Relaxed crystal structures

Ga2Ge2O7 (P21/c), relaxed in HSE06:
{"group": "P2_1/c", "cell": {"a": 4.989, "b": 9.714, "c": 5.615, "beta": 103.26}, "sites": [["Ga", "4e", 0.3399, 0.1872, 0.6585], ["Ge", "4e", 0.1576, 0.6023, 0.3235], ["O", "2a", 0, 0, 0], ["O", "4e", 0.1011, 0.2168, 0.3249], ["O", "4e", 0.3062, 0.4991, 0.1428], ["O", "4e", 0.421, 0.709, 0.4968]]}
